Relaxed point defects in Ca2Pd5O12 (P-1)

Each is one defect in a periodic cell, named by the atoms that it adds and removes. Nearby atoms may have rearranged, and its site needn't be the most stable one. Unless it was free, the lattice is the bulk crystal's, which may come from another functional.

One interstitial He atom (Ca2HeO12Pd5), relaxed in r2SCAN with the lattice free:
20
Lattice="1.1539 -5.9893 0.0134 2.4362 -2.622 -5.2947 7.9703 -0.0052 -0.0392" pbc="T T T"
Pd 8.772 -7.64 -5.292
Pd 5.899 -6.642 -5.291
Pd 3.06 -5.632 -5.269
Pd 8.188 -4.622 -5.3
Pd 5.311 -3.626 -5.287
O 7.634 -6.299 -4.268
O 4.772 -5.308 -4.299
O 7.065 -3.289 -4.294
O 4.294 -2.265 -4.29
O 10.345 -7.156 -4.165
O 9.821 -4.488 -4.164
Ca 2.541 -2.621 -2.93
He 5.252 -3.739 -2.574
Ca 9.109 -6.019 -2.358
O 1.831 -4.154 -1.128
O 1.304 -1.49 -1.119
O 7.338 -6.368 -1.018
O 4.586 -5.369 -0.988
O 6.895 -3.346 -0.986
O 4.01 -2.331 -1.014
